Relaxed structures from a DFT study of Y on Ge's site in GeO2 (P42/mnm)

They can include metastable forms and reference structures, such as a clean host or a free molecule. Learned potentials proposed many of the starting structures, and made any amorphous part.

A periodic cell (Ge47O96Y, charge -1), relaxed in r2SCAN:
144
Lattice="0 8.8232 8.6103 8.8232 0 -8.6103 0 8.8232 -8.6103" pbc="T T T"
O 7.453 7.454 -14.336
O 7.976 5.28 -12.918
Ge 6.622 6.623 -12.911
O 5.279 7.977 -12.918
O 7.964 9.682 -12.855
Ge 6.612 11.034 -12.902
Ge 8.815 4.415 -11.484
O 7.469 7.47 -11.463
Ge 4.414 8.815 -11.484
O 5.76 10.172 -11.473
O 7.474 11.886 -11.473
O 3.57 9.685 -10.058
O 5.271 12.376 -10.06
O 7.961 14.076 -10.058
O 7.96 5.263 -10.038
Ge 6.614 6.614 -10.042
O 5.262 7.961 -10.038
O 7.965 9.682 -10.029
Ge 6.609 11.037 -10.043
O 7.501 3.019 -8.61
Ge 4.412 4.411 -8.61
O 5.758 5.758 -8.61
O 3.017 7.502 -8.61
O 7.47 7.47 -8.61
Y 0.004 8.819 -8.61
Ge 4.4 8.824 -8.61
O 5.757 10.176 -8.61
O 7.47 11.889 -8.61
Ge 8.822 13.247 -8.61
O 5.266 3.557 -7.18
O 3.556 5.266 -7.18
O 7.96 5.263 -7.182
Ge 6.614 6.614 -7.179
O 5.262 7.961 -7.183
O 3.57 9.685 -7.163
O 7.965 9.682 -7.191
Ge 6.609 11.037 -7.178
Ge 2.253 11.077 -7.164
O 5.271 12.376 -7.16
O 7.961 14.076 -7.163
Ge 6.569 15.393 -7.164
Ge 6.616 2.207 -7.138
Ge 2.208 6.615 -7.137
O 7.898 0.925 -6.929
O 0.926 7.897 -6.924
O 7.469 7.47 -5.757
O 5.7 1.393 -5.706
O 3.062 3.063 -5.74
O 7.43 3.123 -5.706
Ge 4.411 4.412 -5.734
Ge 8.815 4.415 -5.736
O 1.393 5.7 -5.705
O 5.76 5.761 -5.74
O 3.123 7.43 -5.705
Ge -0.001 8.824 -5.663
Ge 4.414 8.815 -5.736
O 1.369 10.194 -5.726
O 5.76 10.172 -5.747
O 3.074 11.898 -5.726
O 7.474 11.886 -5.747
Ge 4.411 13.235 -5.738
O 5.748 14.572 -5.726
O 7.964 9.682 -4.366
O 5.263 3.56 -4.298
O 3.56 5.263 -4.298
O 7.976 5.28 -4.303
Ge 2.21 6.613 -4.291
Ge 6.622 6.623 -4.31
O 5.279 7.977 -4.302
O 3.543 9.67 -4.307
Ge 2.2 11.024 -4.3
Ge 6.612 11.034 -4.319
O 0.846 12.367 -4.307
O 5.263 12.383 -4.312
O 3.56 14.086 -4.312
O 0.858 7.965 -4.244
O 3.074 3.075 -2.884
Ge 4.411 4.412 -2.872
O 5.748 5.749 -2.884
O 1.348 5.761 -2.863
O 3.062 7.475 -2.863
O 7.453 7.454 -2.884
Ge 4.408 8.832 -2.874
O 1.353 10.177 -2.853
O 5.7 10.216 -2.904
O 3.062 11.886 -2.87
O 7.43 11.946 -2.904
Ge 0.008 13.232 -2.874
Ge 4.411 13.235 -2.876
O 1.393 14.523 -2.905
O 5.76 14.584 -2.87
O 3.123 16.253 -2.905
Ge -0.001 8.823 -2.835
O 7.898 9.749 -1.681
O 0.926 16.72 -1.686
Ge 6.616 11.03 -1.472
Ge 2.208 15.438 -1.473
Ge 2.253 2.254 -1.446
O 0.861 3.572 -1.447
O 3.552 5.271 -1.45
Ge 2.213 6.61 -1.432
Ge 6.569 6.57 -1.446
O 0.858 7.965 -1.419
O 5.251 7.962 -1.447
O 3.56 9.686 -1.428
Ge 2.209 11.032 -1.431
O 0.862 12.384 -1.427
O 5.266 12.38 -1.43
O 3.556 14.09 -1.43
O 1.492 1.494 0
O 3.125 3.126 0
Ge 0 4.4 0
Ge 4.411 4.412 0
O 5.697 5.698 0
O 1.352 5.758 0
O 7.329 7.33 0
O 3.065 7.471 0
Ge -0.001 8.823 0
Ge 4.423 8.823 0
O 5.804 10.145 0
O 1.353 10.177 0
O 3.065 11.888 0
O 1.32 14.63 0
O 0.861 3.572 1.448
Ge 2.213 6.61 1.433
O 0.858 7.965 1.419
O 5.251 7.962 1.448
O 3.56 9.686 1.428
Ge 2.209 11.032 1.432
O 0.862 12.384 1.428
O 3.552 5.271 1.45
Ge -0.001 8.823 2.836
O 1.348 5.761 2.863
O 3.062 7.475 2.863
Ge 4.408 8.832 2.874
O 1.353 10.177 2.853
Ge 0.008 13.232 2.874
O 0.858 7.965 4.244
Ge 2.21 6.613 4.292
O 3.543 9.67 4.308
Ge 2.2 11.024 4.301
O 0.846 12.367 4.308
Ge -0.001 8.824 5.663
O 1.369 10.194 5.726

A periodic cell (Ge47O96Y, charge +1, net moment 2 μB), relaxed in HSEsol:
144
Lattice="0 8.7437 8.5478 8.7437 0 -8.5478 0 8.7437 -8.5478" pbc="T T T"
O 7.386 7.437 -14.244
O 7.897 5.236 -12.819
Ge 6.552 6.571 -12.812
O 5.236 7.916 -12.83
O 7.902 9.584 -12.758
Ge 6.563 10.924 -12.808
O 7.395 7.407 -11.376
Ge 4.374 8.74 -11.402
O 5.709 10.076 -11.392
O 7.41 11.777 -11.392
O 7.876 5.209 -9.964
Ge 6.546 6.559 -9.966
O 5.196 7.887 -9.959
O 3.508 9.593 -9.985
Ge 6.551 10.936 -9.967
O 5.227 12.26 -9.983
O 7.894 13.979 -9.985
O 7.889 9.598 -9.947
O 7.43 2.987 -8.547
Ge 4.36 4.383 -8.547
O 5.694 5.703 -8.547
O 7.396 7.402 -8.547
O 2.925 7.472 -8.547
Y 0.292 8.452 -8.547
Ge 4.356 8.758 -8.547
O 5.697 10.088 -8.547
O 3.089 11.819 -8.547
O 7.399 11.79 -8.547
Ge 4.374 13.113 -8.547
Ge 8.729 13.131 -8.547
O 5.667 14.398 -8.547
Ge 6.491 2.252 -7.109
O 5.203 3.54 -7.125
O 3.527 5.215 -7.127
O 7.876 5.209 -7.13
Ge 2.233 6.51 -7.053
Ge 6.546 6.559 -7.128
O 5.196 7.887 -7.134
O 3.508 9.593 -7.109
O 7.889 9.598 -7.146
Ge 6.551 10.936 -7.126
Ge 2.22 10.983 -7.119
O 5.227 12.26 -7.111
O 7.894 13.979 -7.109
Ge 6.504 15.267 -7.119
O 7.862 0.88 -6.939
O 0.961 7.781 -6.753
O 5.703 1.344 -5.698
O 3.036 3.044 -5.698
O 7.399 3.041 -5.698
Ge 4.369 4.374 -5.671
O 5.699 5.708 -5.698
O 7.395 7.407 -5.717
Ge 4.374 8.74 -5.692
O 1.307 10.101 -5.696
O 5.71 10.076 -5.702
O 3.038 11.778 -5.684
O 7.411 11.777 -5.702
Ge 4.384 13.103 -5.704
O 5.709 14.449 -5.684
O 1.402 5.621 -5.642
O 3.122 7.341 -5.642
Ge 0.05 8.693 -5.537
O 5.231 3.512 -4.272
O 7.897 5.236 -4.274
Ge 6.552 6.571 -4.281
O 5.236 7.916 -4.263
O 3.507 9.59 -4.271
O 7.902 9.584 -4.335
Ge 2.172 10.934 -4.264
Ge 6.563 10.924 -4.285
O 0.827 12.25 -4.282
O 5.231 12.256 -4.273
O 3.54 13.947 -4.298
Ge 2.21 15.276 -4.305
O 3.54 5.203 -4.247
Ge 2.21 6.533 -4.24
O 0.871 7.872 -4.157
O 3.038 3.034 -2.861
O 5.709 5.705 -2.861
Ge 0.003 13.113 -2.854
Ge 4.369 13.118 -2.874
O 1.402 14.365 -2.904
O 3.122 16.085 -2.904
Ge 0 4.387 -2.847
Ge 4.384 4.359 -2.841
O 1.345 5.698 -2.83
O 3.045 7.398 -2.83
O 7.386 7.437 -2.85
Ge -0.001 8.744 -2.783
Ge 4.357 8.743 -2.847
O 1.336 10.092 -2.828
O 5.703 10.088 -2.848
O 3.036 11.787 -2.848
O 7.399 11.784 -2.848
O 5.699 14.451 -2.848
O 0.961 16.525 -1.793
O 7.863 9.625 -1.607
Ge 2.233 15.254 -1.492
Ge 2.22 2.239 -1.427
O 0.852 3.542 -1.431
O 3.527 5.216 -1.432
Ge 2.197 6.546 -1.416
Ge 6.504 6.523 -1.427
O 0.853 7.89 -1.397
O 5.201 7.891 -1.431
O 3.534 9.61 -1.416
Ge 2.184 10.941 -1.418
Ge 6.491 10.995 -1.436
O 0.856 12.29 -1.411
O 5.203 12.284 -1.421
O 3.527 13.959 -1.418
O 1.388 1.496 0.001
Ge 0.01 4.379 0.001
O 1.342 5.705 0.001
O 3.038 7.401 0.001
O 7.248 7.355 0.001
Ge 0.001 8.742 0.001
Ge 4.364 8.733 0.001
O 1.341 10.091 0.001
O 5.756 10.057 0.001
O 3.041 11.793 0.001
O 1.271 14.561 0.001
O 0.852 3.542 1.434
O 3.527 5.216 1.435
Ge 2.197 6.546 1.418
O 0.853 7.89 1.4
O 5.201 7.892 1.434
O 3.534 9.61 1.418
Ge 2.184 10.941 1.42
O 0.856 12.29 1.414
Ge 0 4.387 2.849
O 1.345 5.698 2.832
O 3.045 7.398 2.832
Ge -0.001 8.744 2.785
Ge 4.357 8.743 2.849
O 1.336 10.092 2.83
Ge 0.003 13.113 2.856
O 0.871 7.872 4.159
O 3.507 9.59 4.274
Ge 2.172 10.934 4.267
O 0.827 12.25 4.285
Ge 0.05 8.693 5.539
O 1.306 10.101 5.698

A periodic cell (Ge47O96Y, net moment 1 μB), relaxed in HSEsol:
144
Lattice="0 8.7437 8.5478 8.7437 0 -8.5478 0 8.7437 -8.5478" pbc="T T T"
O 7.38 7.396 -14.227
Ge 8.725 8.762 -14.158
O 7.894 5.22 -12.815
Ge 6.557 6.564 -12.815
O 5.229 7.908 -12.824
O 7.885 9.602 -12.759
Ge 6.552 10.935 -12.807
O 7.396 7.404 -11.378
Ge 4.375 8.738 -11.4
O 5.703 10.081 -11.387
O 7.406 11.784 -11.387
O 7.88 5.213 -9.966
Ge 6.549 6.559 -9.968
O 5.202 7.887 -9.959
O 3.519 9.595 -9.985
O 7.891 9.596 -9.959
Ge 6.55 10.937 -9.969
O 5.222 12.266 -9.986
O 7.893 13.968 -9.985
O 7.43 2.995 -8.561
Ge 4.376 4.368 -8.53
O 5.7 5.703 -8.547
O 7.399 7.404 -8.549
O 2.949 7.46 -8.544
Y 0.203 8.54 -8.508
Ge 4.357 8.754 -8.545
O 5.7 10.086 -8.547
O 3.094 11.829 -8.542
O 7.401 11.787 -8.547
Ge 4.373 13.114 -8.546
Ge 8.733 13.13 -8.545
O 5.658 14.393 -8.542
Ge 6.59 2.154 -7.091
O 5.231 3.512 -7.125
O 3.531 5.213 -7.123
O 7.884 5.215 -7.131
Ge 2.221 6.523 -7.061
Ge 6.551 6.555 -7.128
O 5.206 7.888 -7.132
O 3.521 9.597 -7.109
O 7.89 9.597 -7.149
Ge 6.551 10.936 -7.126
Ge 2.213 10.98 -7.109
O 5.229 12.258 -7.11
O 7.89 13.966 -7.109
Ge 6.507 15.274 -7.109
O 7.866 0.878 -6.959
O 0.955 7.788 -6.771
O 5.67 1.363 -5.671
O 3.035 3.036 -5.697
O 7.38 3.074 -5.671
Ge 4.385 4.359 -5.684
Ge 8.734 4.378 -5.695
O 5.707 5.708 -5.697
O 7.4 7.409 -5.718
Ge 4.374 8.739 -5.692
O 1.347 10.107 -5.679
O 5.714 10.075 -5.7
O 3.049 11.789 -5.683
O 7.413 11.773 -5.7
Ge 4.384 13.104 -5.702
O 5.698 14.439 -5.683
O 1.396 5.622 -5.649
O 3.121 7.347 -5.649
O 5.222 3.521 -4.261
O 3.534 5.21 -4.26
O 7.904 5.247 -4.267
Ge 2.188 6.556 -4.255
Ge 6.557 6.571 -4.281
O 5.24 7.913 -4.264
O 3.523 9.593 -4.268
O 7.906 9.581 -4.331
Ge 2.179 10.93 -4.267
Ge 6.563 10.924 -4.282
O 0.835 12.258 -4.276
O 5.229 12.258 -4.267
O 3.536 13.951 -4.291
Ge 2.21 15.277 -4.302
O 0.847 7.897 -4.204
O 3.038 3.037 -2.863
O 5.707 5.706 -2.863
Ge 0.005 13.112 -2.852
Ge 4.362 13.125 -2.865
O 1.395 14.377 -2.894
O 3.11 16.092 -2.894
Ge 0.003 4.385 -2.847
Ge 4.371 4.372 -2.849
O 1.337 5.709 -2.839
O 3.034 7.406 -2.839
O 7.386 7.432 -2.847
Ge 0.001 8.743 -2.812
Ge 4.359 8.741 -2.847
O 1.339 10.092 -2.831
O 5.698 10.091 -2.849
O 3.036 11.787 -2.847
O 7.396 11.789 -2.849
O 5.7 14.451 -2.847
O 0.944 16.543 -1.745
O 7.845 9.642 -1.638
Ge 2.22 15.267 -1.476
Ge 2.234 2.242 -1.426
O 0.861 3.548 -1.435
O 3.521 5.223 -1.437
Ge 6.501 6.51 -1.426
Ge 2.192 6.551 -1.42
O 0.851 7.892 -1.409
O 5.195 7.883 -1.435
O 3.531 9.607 -1.418
Ge 2.184 10.938 -1.42
Ge 6.485 11.002 -1.431
O 0.857 12.285 -1.411
O 5.2 12.287 -1.423
O 3.527 13.96 -1.409
O 1.424 1.498 -0.011
Ge 0.005 4.371 0
O 1.34 5.706 -0.001
O 7.245 7.319 -0.011
O 3.037 7.403 -0.001
Ge 0 8.743 -0.009
Ge 4.373 8.738 0
O 1.339 10.088 -0.001
O 5.748 10.057 -0.013
O 3.04 11.787 0.001
O 1.284 14.538 0.004
O 0.849 3.542 1.435
O 3.525 5.219 1.436
Ge 2.197 6.546 1.419
O 0.852 7.891 1.397
O 5.201 7.894 1.435
O 3.528 9.603 1.417
Ge 2.189 10.936 1.42
O 0.855 12.281 1.415
O 1.343 5.699 2.835
O 3.045 7.401 2.835
Ge -0.001 8.744 2.787
O 1.335 10.088 2.83
Ge 4.366 8.753 2.853
Ge 0.004 13.113 2.856
O 0.872 7.871 4.166
O 3.496 9.583 4.28
Ge 2.172 10.93 4.267
O 0.831 12.247 4.283
Ge 0.056 8.687 5.553
O 1.311 10.101 5.7

A periodic cell (Ge47O96Y, charge -1), relaxed in HSEsol:
144
Lattice="0 8.7437 8.5478 8.7437 0 -8.5478 0 8.7437 -8.5478" pbc="T T T"
O 7.387 7.387 -14.232
O 7.904 5.233 -12.824
Ge 6.563 6.563 -12.817
O 5.232 7.904 -12.824
O 7.892 9.595 -12.762
Ge 6.553 10.934 -12.809
Ge 8.736 4.375 -11.4
O 7.403 7.404 -11.38
Ge 4.375 8.736 -11.4
O 5.708 10.079 -11.39
O 7.408 11.779 -11.39
O 7.888 5.217 -9.965
Ge 6.554 6.555 -9.969
O 5.216 7.888 -9.965
O 3.539 9.599 -9.985
O 7.892 9.595 -9.956
Ge 6.55 10.937 -9.97
O 5.224 12.263 -9.987
O 7.888 13.948 -9.985
Y 8.742 0.002 -8.548
O 7.432 2.994 -8.548
Ge 4.371 4.372 -8.548
O 5.705 5.706 -8.548
O 2.994 7.433 -8.548
O 7.403 7.404 -8.548
Ge 4.36 8.745 -8.548
O 5.705 10.083 -8.548
O 7.404 11.782 -8.548
Ge 8.742 13.127 -8.548
Ge 6.553 2.19 -7.086
O 5.219 3.525 -7.128
O 3.524 5.22 -7.127
O 7.888 5.217 -7.131
Ge 2.189 6.554 -7.087
Ge 6.554 6.555 -7.127
O 5.216 7.888 -7.13
O 3.539 9.599 -7.11
O 7.892 9.595 -7.139
Ge 6.55 10.937 -7.126
Ge 2.232 10.976 -7.111
O 5.224 12.263 -7.108
O 7.888 13.948 -7.11
Ge 6.511 15.255 -7.111
O 7.824 0.92 -6.876
O 0.919 7.825 -6.877
O 5.647 1.38 -5.665
O 3.035 3.036 -5.698
O 7.363 3.096 -5.665
Ge 4.371 4.372 -5.692
Ge 8.736 4.375 -5.695
O 1.379 5.648 -5.665
O 5.708 5.708 -5.698
O 3.095 7.364 -5.665
O 7.403 7.403 -5.715
Ge 4.375 8.736 -5.695
O 1.356 10.1 -5.685
O 5.708 10.079 -5.705
O 3.047 11.791 -5.683
O 7.408 11.779 -5.705
Ge 4.371 13.116 -5.696
O 5.696 14.44 -5.683
Ge 0 8.744 -5.622
O 5.216 3.527 -4.267
O 3.527 5.217 -4.267
O 7.904 5.233 -4.271
Ge 2.19 6.553 -4.261
Ge 6.563 6.563 -4.279
O 5.232 7.904 -4.271
O 3.51 9.583 -4.276
O 7.892 9.595 -4.333
Ge 2.18 10.924 -4.269
Ge 6.553 10.934 -4.286
O 0.839 12.255 -4.276
O 5.216 12.271 -4.281
O 3.527 13.96 -4.281
O 0.851 7.892 -4.214
O 3.047 3.047 -2.864
Ge 4.371 4.372 -2.851
O 5.696 5.696 -2.864
O 7.387 7.387 -2.863
Ge 4.368 8.751 -2.853
O 5.647 10.124 -2.883
O 7.363 11.84 -2.883
Ge 0.007 13.112 -2.853
Ge 4.371 13.116 -2.855
O 1.379 14.392 -2.883
O 3.095 16.108 -2.883
O 1.335 5.708 -2.842
O 3.035 7.408 -2.842
Ge 0 8.744 -2.815
O 1.34 10.084 -2.832
O 3.035 11.779 -2.849
O 5.708 14.452 -2.849
O 7.824 9.663 -1.672
O 0.919 16.568 -1.67
Ge 6.553 10.934 -1.461
Ge 2.189 15.298 -1.461
Ge 2.232 2.233 -1.437
O 0.854 3.539 -1.437
O 3.519 5.225 -1.439
Ge 6.511 6.511 -1.437
Ge 2.193 6.551 -1.422
O 0.851 7.892 -1.408
O 5.204 7.889 -1.437
O 3.526 9.599 -1.417
Ge 2.189 10.933 -1.421
O 0.855 12.271 -1.417
O 5.219 12.268 -1.42
O 3.524 13.963 -1.42
O 1.479 1.479 0
O 3.096 3.097 0
Ge 0.001 4.361 0
Ge 4.371 4.372 0
O 5.647 5.647 0
O 1.339 5.705 0
O 7.264 7.264 0
O 3.038 7.404 0
Ge 0 8.744 0
Ge 4.383 8.742 0
O 1.339 10.084 0
O 5.749 10.055 0
O 3.038 11.782 0
O 1.311 14.493 0
O 0.854 3.539 1.437
O 3.519 5.225 1.44
Ge 2.193 6.551 1.422
O 0.851 7.892 1.409
O 5.204 7.889 1.437
O 3.526 9.599 1.417
Ge 2.189 10.933 1.421
O 0.855 12.271 1.417
O 1.335 5.708 2.842
O 3.035 7.408 2.842
Ge 0 8.744 2.815
O 1.34 10.084 2.832
Ge 4.368 8.751 2.853
Ge 0.007 13.112 2.853
O 0.851 7.892 4.214
Ge 2.19 6.553 4.261
O 3.511 9.583 4.277
Ge 2.18 10.924 4.269
O 0.839 12.255 4.277
Ge 0 8.744 5.623
O 1.356 10.1 5.685
